Relaxed structures from a DFT study of interstitial O in a stack of orthorhombic Hf0.5Zr0.5O2 between TiN(111) electrodes with 5.6 more O per nm²

They can include metastable forms and reference structures, such as a clean host or a free molecule. Learned potentials proposed many of the starting structures, and made any amorphous part.

A periodic cell (Hf36N60O163Ti80Zr36, net moment 1 μB), relaxed in r2SCAN:
375
Lattice="15.1531 0 0 0 10.5307 0 -0.4786 1.3889 25.1728" pbc="T T T"
Ti 1.738 2.486 0.031
Ti 7.722 2.508 0.012
Ti 10.678 2.496 -0.001
Ti 4.689 2.553 0.018
Ti 9.204 5.076 0.026
Ti 12.311 5.231 0.021
Ti 1.716 7.766 0.041
Ti 4.675 7.826 0.013
Ti 7.755 7.785 0
Ti 10.76 7.802 0.021
Ti 9.214 10.336 0.039
Ti 3.228 5.109 0.07
Ti 3.191 10.356 0.051
N 12.277 3.443 1.005
N 1.687 0.76 1.132
N 4.707 0.777 1.119
N 7.722 0.767 1.126
N 10.743 0.758 1.102
N 13.798 0.825 1.056
N 0.203 3.427 1.079
N 6.216 3.423 1.111
N 1.673 6.02 1.118
N 7.725 6.035 1.116
N 10.77 6.005 1.07
N 4.711 6.06 1.137
N 13.805 6.074 1.112
N 0.155 8.692 1.072
N 6.224 8.685 1.102
N 12.297 8.707 1.082
N 3.208 3.388 1.168
N 9.214 3.363 1.161
N 3.196 8.65 1.169
N 9.245 8.628 1.151
Ti 9.249 1.64 2.299
Ti 0.144 1.654 2.277
Ti 3.186 1.652 2.305
Ti 6.222 1.662 2.303
Ti 12.306 1.679 2.258
Ti 1.683 4.287 2.296
Ti 4.722 4.283 2.324
Ti 7.718 4.276 2.317
Ti 10.753 4.267 2.267
Ti 13.814 4.308 2.25
Ti 0.139 6.926 2.291
Ti 3.212 6.929 2.321
Ti 6.222 6.926 2.297
Ti 9.255 6.914 2.295
Ti 12.302 6.94 2.295
Ti 4.709 9.544 2.312
Ti 7.733 9.541 2.314
Ti 10.759 9.549 2.28
Ti 1.687 9.557 2.297
Ti 13.8 9.591 2.266
N 1.668 2.541 3.535
N 10.776 2.535 3.522
N 13.803 2.553 3.508
N 0.159 5.176 3.531
N 9.252 5.152 3.542
N 12.293 5.177 3.513
N 1.664 7.802 3.535
N 10.78 7.8 3.532
N 13.804 7.817 3.522
N 0.156 10.441 3.53
N 9.246 10.417 3.55
N 12.293 10.451 3.511
N 4.713 2.53 3.557
N 7.735 2.522 3.56
N 3.193 5.172 3.554
N 6.223 5.155 3.559
N 4.717 7.799 3.56
N 7.742 7.786 3.556
N 3.195 10.436 3.552
N 6.222 10.419 3.554
Ti 1.661 0.803 4.776
Ti 4.721 0.784 4.795
Ti 7.723 0.765 4.803
Ti 10.773 0.786 4.772
Ti 13.808 0.796 4.773
Ti 0.152 3.417 4.771
Ti 3.19 3.42 4.795
Ti 6.234 3.377 4.822
Ti 9.262 3.413 4.784
Ti 12.295 3.432 4.752
Ti 4.723 6.046 4.793
Ti 7.729 6.028 4.799
Ti 10.773 6.043 4.776
Ti 1.664 6.066 4.786
Ti 13.815 6.055 4.792
Ti 6.238 8.648 4.815
Ti 0.152 8.679 4.782
Ti 3.186 8.678 4.791
Ti 9.261 8.674 4.785
Ti 12.306 8.696 4.758
N 3.189 1.697 5.93
N 12.293 1.694 5.934
N 10.778 4.32 5.929
N 3.19 6.96 5.944
N 12.293 6.955 5.94
N 10.777 9.589 5.928
N 6.216 1.628 6.012
N 0.163 1.67 5.976
N 9.271 1.654 5.953
N 7.751 4.242 6.02
N 1.665 4.311 5.955
N 4.705 4.283 5.982
N 13.8 4.303 5.979
N 0.167 6.931 5.983
N 6.225 6.889 5.993
N 9.279 6.915 5.957
N 4.703 9.549 5.97
N 7.751 9.508 6.023
N 1.669 9.568 5.955
N 13.798 9.569 5.978
Ti 1.71 2.562 7.045
Ti 10.793 2.591 7.017
Ti 3.185 5.229 7.026
Ti 12.248 5.21 7.037
Ti 10.804 7.863 7.027
Ti 3.177 10.5 7.01
Ti 12.241 10.476 7.024
Ti 7.757 2.436 7.098
Ti 4.672 2.538 7.08
Ti 13.795 2.55 7.063
Ti 6.227 5.143 7.086
Ti 0.171 5.185 7.085
Ti 9.283 5.192 7.067
Ti 7.759 7.685 7.098
Ti 1.702 7.816 7.063
Ti 4.697 7.798 7.064
Ti 13.797 7.797 7.076
Ti 6.224 10.385 7.084
Ti 0.173 10.45 7.062
Ti 9.281 10.46 7.064
O 3.15 3.518 8.236
O 3.186 8.757 8.233
O 10.769 0.872 8.252
O 12.297 3.472 8.33
O 10.762 6.155 8.276
O 12.32 8.772 8.302
O 1.68 0.827 8.372
O 7.696 5.878 8.396
O 4.65 5.995 8.426
O 4.59 0.68 8.497
O 7.61 0.661 8.467
O 13.998 0.8 8.522
O 6.394 3.261 8.49
O 9.358 3.29 8.499
O -0.02 3.421 8.518
O 13.914 6.032 8.461
O 1.7 6.062 8.488
O 6.372 8.565 8.467
O 9.37 8.551 8.47
O -0.022 8.678 8.546
Hf 0.495 1.795 9.818
Hf 8.018 4.289 9.837
Hf 13.444 4.454 9.777
Hf 8.06 9.514 9.802
Hf 13.474 9.674 9.768
Hf 5.827 1.659 9.884
Hf 5.709 7.01 9.931
Hf 0.591 7.147 9.933
Hf 3.273 9.948 9.881
Hf 10.629 2.003 9.966
Hf 3.144 4.66 9.955
Hf 10.572 7.205 10.03
O 4.501 3.19 10.521
O 12.055 5.813 10.63
O 12.106 11.1 10.592
O 1.793 3.255 10.673
O 9.227 5.782 10.72
O 1.856 8.629 10.66
O 4.604 8.655 10.67
O 9.342 11.112 10.711
O 6.601 5.336 10.777
O 12.033 8.529 10.823
O 1.922 0.675 10.918
O 11.999 3.302 10.866
O 7.192 7.956 10.883
O 6.843 10.683 10.931
O 7.073 2.791 11.023
O 14.479 3.185 11.127
O 14.544 5.831 11.111
O 1.865 5.977 11.111
O 4.335 5.953 11.098
O 9.464 8.674 11.127
O 14.577 11.073 11.137
O 9.441 3.313 11.202
O 14.508 8.446 11.182
O 4.45 0.646 11.261
Zr 10.867 10.038 12.018
Zr 13.01 1.924 12.144
Zr 3.184 2.166 12.121
Zr 10.799 4.714 12.096
Zr 5.463 4.253 12.216
Zr 0.787 4.52 12.215
Zr 13.016 7.201 12.177
Zr 0.879 9.835 12.169
Zr 8.372 1.698 12.334
O 10.622 6.839 12.287
Zr 5.692 9.606 12.345
Zr 8.427 7.12 12.474
Zr 3.3 6.861 12.67
O 5.1 7.735 12.961
O 7.317 8.723 13.227
O 1.854 8.335 13.324
O 1.599 3.016 13.432
O 11.781 3.198 13.405
O 12.36 5.638 13.377
O 11.909 8.538 13.422
O 2.127 10.996 13.439
O 12.277 10.989 13.413
O 6.703 3.193 13.54
O 7.102 5.862 13.46
O 6.998 11.152 13.479
O 1.957 5.673 13.622
O 9.613 10.562 13.603
O 9.658 5.183 13.801
O 14.164 2.426 13.892
O 14.842 5.067 13.929
O 4.534 5.281 13.88
O 14.224 7.721 13.888
O -0.26 10.323 13.882
O 9.138 2.579 13.999
O 4.06 2.495 14.058
O 4.715 10.249 14.074
O 9.23 7.861 14.251
Hf 10.846 1.61 14.573
Hf 10.905 6.843 14.589
Hf 0.711 1.523 14.684
Hf 2.968 4.137 14.734
Hf 13.193 4.165 14.685
Hf 8.029 4.267 14.699
Hf 13.207 9.505 14.711
Hf 5.748 1.622 14.769
Hf 0.657 6.834 14.784
Hf 5.67 6.845 14.818
O 3.651 7.491 14.846
Hf 2.992 9.481 14.838
Hf 8.184 9.634 14.792
O 11.784 2.937 15.913
O 12.148 5.585 15.872
O 11.784 8.226 15.91
O 6.712 8.297 15.875
O 12.118 10.867 15.911
O 1.665 2.937 15.992
O 6.73 2.973 16.036
O 7.058 5.597 15.977
O 1.515 8.301 16.013
O 2.022 10.88 16.02
O 7.067 10.908 16.009
O 2.031 5.572 16.059
O 9.702 0.984 16.262
O 14.789 1.012 16.42
O 9.79 6.315 16.397
O 4.728 1.098 16.549
O 4.051 3.729 16.5
O 9.099 3.7 16.451
O 14.164 3.68 16.477
O 14.798 6.292 16.467
O 14.123 8.975 16.501
O 9.073 9.001 16.588
O 4.846 6.338 16.721
O 3.943 9.102 16.721
Zr 8.148 1.931 17.236
Zr 13.158 1.921 17.209
Zr 10.777 4.562 17.172
Zr 3.072 7.215 17.184
Zr 8.144 7.185 17.207
Zr 13.141 7.204 17.205
Zr 10.792 9.834 17.229
Zr 3.064 1.942 17.31
Zr 0.684 4.54 17.304
Zr 5.734 4.534 17.344
Zr 0.653 9.832 17.32
Zr 5.726 9.854 17.295
O 12.162 5.831 18.431
O 11.804 3.195 18.47
O 7.145 5.847 18.538
O 6.749 8.474 18.539
O 11.795 8.458 18.479
O 7.122 11.111 18.541
O 12.152 11.102 18.517
O 1.724 3.23 18.598
O 6.8 3.21 18.614
O 2.084 5.857 18.581
O 1.714 8.486 18.585
O 2.04 11.132 18.597
O 14.233 2.518 18.935
O 9.787 5.144 18.925
O 14.211 7.816 18.948
O 9.188 2.515 18.959
O -0.336 5.183 19.005
O 9.146 7.771 18.981
O 9.772 10.428 18.972
O 4.113 2.541 19.056
O 4.756 5.116 19.125
O 4.088 7.771 19.076
O -0.347 10.442 19.066
O 4.741 10.438 19.088
Hf 13.13 4.25 19.703
Hf 10.846 6.878 19.723
Hf 5.797 1.639 19.799
Hf 10.823 1.643 19.774
Hf 0.681 1.655 19.836
Hf 8.187 4.273 19.808
Hf 0.695 6.911 19.765
Hf 5.777 6.889 19.766
Hf 3.103 9.497 19.816
Hf 8.137 9.496 19.774
Hf 13.135 9.492 19.768
Hf 3.062 4.274 19.86
O 12.165 5.592 20.945
O 11.829 2.961 21.04
O 11.794 8.229 21.032
O 7.104 5.564 21.089
O 7.11 10.836 21.082
O 12.187 10.907 21.136
O 1.682 2.972 21.185
O 6.757 2.973 21.203
O 2.066 5.618 21.181
O 1.669 8.242 21.184
O 6.779 8.21 21.17
O 2.116 10.858 21.171
O 9.698 6.239 21.321
O 9.224 3.596 21.443
O 14.194 3.622 21.352
O -0.35 6.338 21.423
O 14.139 8.957 21.437
O 9.732 11.51 21.415
O 4.754 6.306 21.474
O 9.19 8.876 21.459
O -0.314 11.539 21.543
O 4.769 11.581 21.488
O 4.098 3.64 21.577
O 4.108 8.887 21.566
Zr 8.187 1.904 22.248
Zr 10.8 9.791 22.223
Zr 3.132 1.906 22.274
Zr 13.258 2.041 22.34
Zr 10.836 4.657 22.293
Zr 3.131 7.115 22.305
Zr 8.191 7.097 22.267
Zr 0.594 9.786 22.264
Zr 0.451 4.686 22.363
Zr 5.688 4.657 22.387
Zr 5.682 9.904 22.383
Zr 13.247 7.226 22.494
O 11.699 6.242 23.321
O 14.049 5.46 23.621
O 11.845 3.167 23.737
O 11.856 8.76 23.716
O -0.285 3.002 23.829
O 9.572 5.266 23.81
O 7.031 5.808 23.758
O -0.251 8.376 23.818
O 7.184 10.991 23.782
O 5.733 3.173 23.913
O 1.44 5.673 23.926
O 4.222 5.684 23.883
O 5.732 8.455 23.92
O 1.235 10.888 23.928
O 4.225 10.93 23.884
O 13.328 11.137 23.888
O 8.667 2.827 23.998
O 2.734 2.948 23.99
O 2.722 8.248 23.977
O 8.732 8.167 23.969
O 10.233 10.873 23.963
Ti 13.399 3.974 25.086
Ti -0.332 6.6 25.103
Ti 13.317 9.197 25.101
Ti -0.286 11.869 25.144
Ti 5.702 6.574 25.165
Ti 5.73 11.838 25.157
Ti 11.787 11.855 25.151

A periodic cell (Hf36N60O163Ti80Zr36), relaxed in HSE06:
375
Lattice="15.1531 0 0 0 10.5307 0 -0.4786 1.3889 25.1728" pbc="T T T"
Ti 1.812 2.537 0.045
Ti 10.701 2.469 0.043
Ti 4.683 2.63 0.016
Ti 6.228 5.135 0.021
Ti 9.22 5.072 0.046
Ti 7.769 7.727 0.035
Ti 1.778 7.816 0.048
Ti 10.777 7.781 0.031
Ti 4.658 7.899 0.009
Ti 3.212 10.291 0.042
Ti 6.256 10.407 0.023
Ti 12.301 10.52 -0.002
Ti 7.747 2.419 0.063
Ti 3.239 5.043 0.067
Ti 12.321 5.247 0.053
Ti 9.224 10.33 0.057
N 12.318 3.438 1.023
N 10.759 0.746 1.13
N 1.698 0.755 1.116
N 4.716 0.767 1.104
N 13.782 0.815 1.099
N 0.225 3.425 1.083
N 6.221 3.417 1.123
N 1.685 6.026 1.115
N 4.73 6.046 1.115
N 7.762 6.019 1.126
N 10.791 6.007 1.087
N 9.215 8.609 1.147
N 0.171 8.688 1.065
N 6.22 8.681 1.116
N 12.333 8.692 1.076
N 7.768 0.742 1.15
N 9.173 3.334 1.168
N 3.242 3.388 1.207
N 13.802 6.071 1.163
N 3.219 8.65 1.203
Ti 10.734 4.243 2.206
Ti 13.854 4.355 2.24
Ti 10.752 9.52 2.22
Ti 13.839 9.644 2.249
Ti 0.101 1.637 2.264
Ti 9.271 1.608 2.315
Ti 12.366 1.624 2.313
Ti 3.182 1.695 2.291
Ti 6.271 1.662 2.252
Ti 1.763 4.261 2.304
Ti 7.685 4.301 2.308
Ti 0.115 6.916 2.294
Ti 6.281 6.939 2.252
Ti 9.293 6.886 2.287
Ti 3.208 6.973 2.302
Ti 1.767 9.532 2.307
Ti 4.665 9.487 2.342
Ti 7.692 9.571 2.314
Ti 4.68 4.214 2.367
Ti 12.342 6.89 2.353
N 1.681 2.538 3.524
N 10.784 2.509 3.536
N 13.805 2.558 3.527
N 0.174 5.176 3.524
N 12.304 5.173 3.52
N 1.673 7.8 3.518
N 10.792 7.771 3.538
N 13.808 7.817 3.53
N 0.172 10.439 3.522
N 12.305 10.446 3.519
N 4.723 2.521 3.555
N 7.746 2.511 3.579
N 6.224 5.135 3.55
N 9.25 5.136 3.553
N 3.21 5.172 3.559
N 4.727 7.788 3.553
N 7.751 7.775 3.568
N 3.204 10.436 3.55
N 6.222 10.397 3.551
N 9.248 10.4 3.56
Ti 1.646 0.828 4.745
Ti 4.768 0.798 4.733
Ti 12.254 3.469 4.711
Ti 4.768 6.057 4.737
Ti 12.266 8.731 4.717
Ti 10.752 0.741 4.783
Ti 7.673 0.771 4.836
Ti 13.867 0.785 4.834
Ti 6.269 3.292 4.839
Ti 0.14 3.366 4.777
Ti 9.305 3.446 4.761
Ti 7.68 6.035 4.819
Ti 10.75 5.999 4.783
Ti 13.872 6.047 4.847
Ti 1.662 6.087 4.759
Ti 0.139 8.631 4.785
Ti 6.26 8.56 4.825
Ti 9.306 8.708 4.757
Ti 3.185 3.391 4.884
Ti 3.176 8.651 4.868
N 10.777 4.287 5.846
N 10.784 9.552 5.835
N 3.205 1.658 5.895
N 3.217 6.929 5.912
N 6.172 1.608 5.978
N 9.264 1.624 5.984
N 0.215 1.685 5.958
N 12.293 1.683 5.97
N 7.757 4.228 6.02
N 1.651 4.316 5.968
N 4.733 4.275 6.001
N 13.784 4.308 5.981
N 0.223 6.945 5.961
N 6.187 6.876 5.953
N 9.274 6.887 5.977
N 12.298 6.943 5.977
N 4.722 9.541 5.99
N 7.758 9.497 6.02
N 1.651 9.582 5.956
N 13.784 9.573 5.977
Ti 1.739 2.531 7.046
Ti 13.845 2.565 7.019
Ti 10.787 2.659 7.037
Ti 12.147 5.137 7.017
Ti 0.193 5.24 7.04
Ti 3.178 5.282 7.037
Ti 1.737 7.792 7.05
Ti 13.854 7.824 7.03
Ti 10.797 7.934 7.039
Ti 12.148 10.403 7.015
Ti 0.192 10.502 7.021
Ti 3.172 10.551 7.024
Ti 7.697 2.386 7.081
Ti 4.692 2.466 7.084
Ti 9.354 5.081 7.079
Ti 6.216 5.2 7.058
Ti 7.706 7.636 7.079
Ti 4.727 7.735 7.067
Ti 9.373 10.344 7.073
Ti 6.213 10.431 7.054
O 10.767 0.863 8.244
O 3.195 3.493 8.237
O 3.158 8.769 8.208
O 12.318 3.498 8.303
O 10.766 6.147 8.255
O 12.33 8.772 8.279
O 7.595 0.59 8.434
O 1.674 0.819 8.357
O 7.657 5.806 8.396
O 4.678 5.976 8.423
O 1.686 6.104 8.374
O 6.395 8.484 8.448
O 9.38 8.548 8.447
O 4.587 0.647 8.488
O 14.021 0.757 8.511
O 6.369 3.192 8.486
O 9.37 3.284 8.487
O -0.037 3.384 8.512
O 14.034 6.027 8.529
O -0.035 8.659 8.552
Hf 0.45 1.735 9.792
Hf 8.021 4.215 9.848
Hf 13.451 4.418 9.797
Hf 8.034 9.463 9.813
Hf 13.474 9.644 9.787
Hf 5.821 1.567 9.906
Hf 0.504 7.028 9.866
Hf 10.61 1.932 10.017
Hf 3.195 4.523 10.035
Hf 5.74 6.893 9.971
Hf 10.572 7.159 10.05
Hf 3.248 9.821 9.972
O 12.051 5.768 10.627
O 4.596 8.5 10.588
O 12.084 11.055 10.607
O 1.805 3.115 10.664
O 9.227 5.737 10.733
O 1.886 8.418 10.748
O 4.568 3.094 10.781
O 6.59 5.199 10.837
O 7.282 7.817 10.823
O 12.032 8.494 10.815
O 9.288 11.076 10.755
O 7.205 2.598 10.91
O 12.005 3.25 10.853
O 1.818 5.809 10.914
O 6.685 10.489 10.863
O 1.867 11.116 10.902
O 14.485 3.151 11.111
O 4.303 5.858 11.125
O 9.474 8.65 11.137
O 14.545 11.035 11.137
O 4.389 0.626 11.237
O 9.473 3.301 11.226
O 14.518 5.8 11.169
O 14.51 8.41 11.16
Zr 10.849 10.021 12.048
Zr 3.05 2.072 12.106
Zr 10.818 4.697 12.109
Zr 13.005 1.905 12.158
Zr 0.838 4.521 12.215
Zr 13.013 7.197 12.201
Zr 0.878 9.791 12.213
O 10.643 6.812 12.267
Zr 8.413 1.722 12.4
Zr 5.444 4.343 12.367
Zr 3.194 7.327 12.355
Zr 5.502 9.542 12.379
Zr 8.433 7.099 12.463
O 5.178 7.533 12.738
O 7.179 8.602 13.293
O 1.617 3.031 13.447
O 6.829 3.164 13.419
O 11.803 3.2 13.406
O 12.367 5.633 13.386
O 7.115 5.797 13.405
O 11.886 8.55 13.411
O 12.266 10.991 13.427
O 7.023 11.115 13.438
O 2.064 5.78 13.458
O 1.545 8.317 13.451
O 2.08 11.08 13.451
O 9.606 10.584 13.632
O 4.254 2.585 13.714
O 9.673 5.206 13.799
O 14.164 2.453 13.875
O -0.237 5.068 13.941
O 14.14 7.691 13.927
O 14.871 10.356 13.891
O 9.187 2.605 14.046
O 4.718 5.143 14.095
O 9.242 7.889 14.192
O 4.78 10.318 14.185
Hf 10.874 1.619 14.62
Hf 10.909 6.86 14.6
O 3.7 7.593 14.576
Hf 0.685 1.553 14.719
Hf 5.786 1.62 14.726
Hf 2.988 4.219 14.666
Hf 13.221 4.185 14.692
Hf 8.047 4.287 14.699
Hf 0.709 6.838 14.729
Hf 5.675 6.907 14.689
Hf 2.994 9.483 14.735
Hf 13.208 9.494 14.717
Hf 8.127 9.605 14.744
O 11.824 2.963 15.922
O 12.148 5.598 15.884
O 7.075 5.662 15.947
O 11.804 8.235 15.918
O 6.71 8.321 15.898
O 12.124 10.871 15.933
O 1.706 2.972 15.965
O 6.747 3.022 15.972
O 2.047 5.603 15.982
O 1.578 8.29 16.046
O 2.019 10.902 16.008
O 7.099 10.95 15.989
O 9.748 1.056 16.348
O 4.066 3.715 16.436
O 9.786 6.351 16.395
O 14.787 1.035 16.455
O 4.737 1.148 16.517
O 9.105 3.742 16.477
O 14.198 3.682 16.478
O 14.811 6.31 16.471
O 9.083 9.031 16.549
O 14.155 8.985 16.503
O 4.796 6.386 16.627
O 3.974 9.091 16.662
Zr 13.161 1.946 17.236
Zr 8.14 1.978 17.227
Zr 10.775 4.61 17.186
Zr 8.125 7.231 17.19
Zr 13.167 7.227 17.206
Zr 3.081 7.265 17.206
Zr 10.775 9.862 17.24
Zr 3.066 1.974 17.285
Zr 0.694 4.592 17.27
Zr 5.715 4.608 17.259
Zr 0.684 9.85 17.302
Zr 5.714 9.891 17.25
O 12.15 5.871 18.441
O 11.792 3.235 18.474
O 7.122 5.886 18.507
O 6.732 8.515 18.522
O 11.794 8.493 18.478
O 12.14 11.138 18.529
O 7.111 11.151 18.523
O 1.711 3.267 18.571
O 6.767 3.256 18.558
O 2.063 5.895 18.551
O 1.704 8.531 18.615
O 2.041 11.164 18.586
O 9.773 5.184 18.938
O 9.148 2.549 18.982
O 14.202 2.547 18.969
O 4.084 2.58 19.05
O -0.337 5.207 18.996
O 9.126 7.813 18.978
O 14.196 7.843 18.962
O 4.726 10.477 19.045
O 9.769 10.458 18.994
O 4.725 5.168 19.051
O 4.068 7.818 19.075
O -0.344 10.469 19.056
Hf 13.121 4.295 19.712
Hf 5.762 6.921 19.742
Hf 10.822 6.918 19.729
Hf 0.678 1.679 19.818
Hf 5.778 1.678 19.771
Hf 10.802 1.681 19.774
Hf 3.049 4.315 19.838
Hf 8.151 4.304 19.786
Hf 0.682 6.938 19.77
Hf 8.11 9.539 19.766
Hf 13.134 9.527 19.762
Hf 3.098 9.555 19.822
O 11.805 3.007 21.048
O 12.134 5.633 20.964
O 11.776 8.276 21.031
O 7.076 5.617 21.067
O 6.757 8.261 21.149
O 7.084 10.891 21.078
O 12.171 10.955 21.143
O 1.686 3.006 21.164
O 6.746 3.019 21.171
O 2.031 5.665 21.175
O 1.654 8.282 21.214
O 2.09 10.899 21.177
O 14.168 3.667 21.386
O 4.72 6.331 21.447
O 9.683 6.291 21.366
O -0.391 6.378 21.426
O 9.723 11.565 21.445
O 9.19 3.657 21.46
O 9.162 8.931 21.472
O 14.122 8.996 21.453
O -0.323 11.579 21.542
O 4.734 11.614 21.466
O 4.094 3.688 21.567
O 4.099 8.924 21.576
Zr 3.12 1.977 22.249
Zr 8.165 1.954 22.236
Zr 8.152 7.17 22.248
Zr 10.784 9.838 22.221
Zr 13.235 2.064 22.317
Zr 10.809 4.701 22.304
Zr 3.123 7.171 22.289
Zr 0.565 9.832 22.269
Zr 5.681 4.712 22.384
Zr 0.396 4.755 22.391
Zr 5.666 9.964 22.394
Zr 13.205 7.278 22.497
O 11.691 6.287 23.355
O 11.878 3.181 23.739
O 14.055 5.55 23.658
O 7.029 5.892 23.715
O 11.911 8.846 23.655
O -0.253 8.413 23.842
O 7.164 11.035 23.768
O -0.282 3.058 23.868
O 5.775 3.256 23.921
O 9.616 5.224 23.881
O 1.468 5.674 23.928
O 4.242 5.694 23.872
O 5.762 8.533 23.931
O 1.252 10.886 23.939
O 4.241 10.933 23.877
O 13.345 11.209 23.887
O 8.678 2.794 24.01
O 2.759 2.939 24.009
O 8.749 8.139 23.976
O 2.748 8.236 24.004
O 10.24 10.856 24
Ti 13.403 3.885 25.134
Ti -0.344 6.643 25.138
Ti 13.306 9.104 25.118
Ti -0.346 11.914 25.167
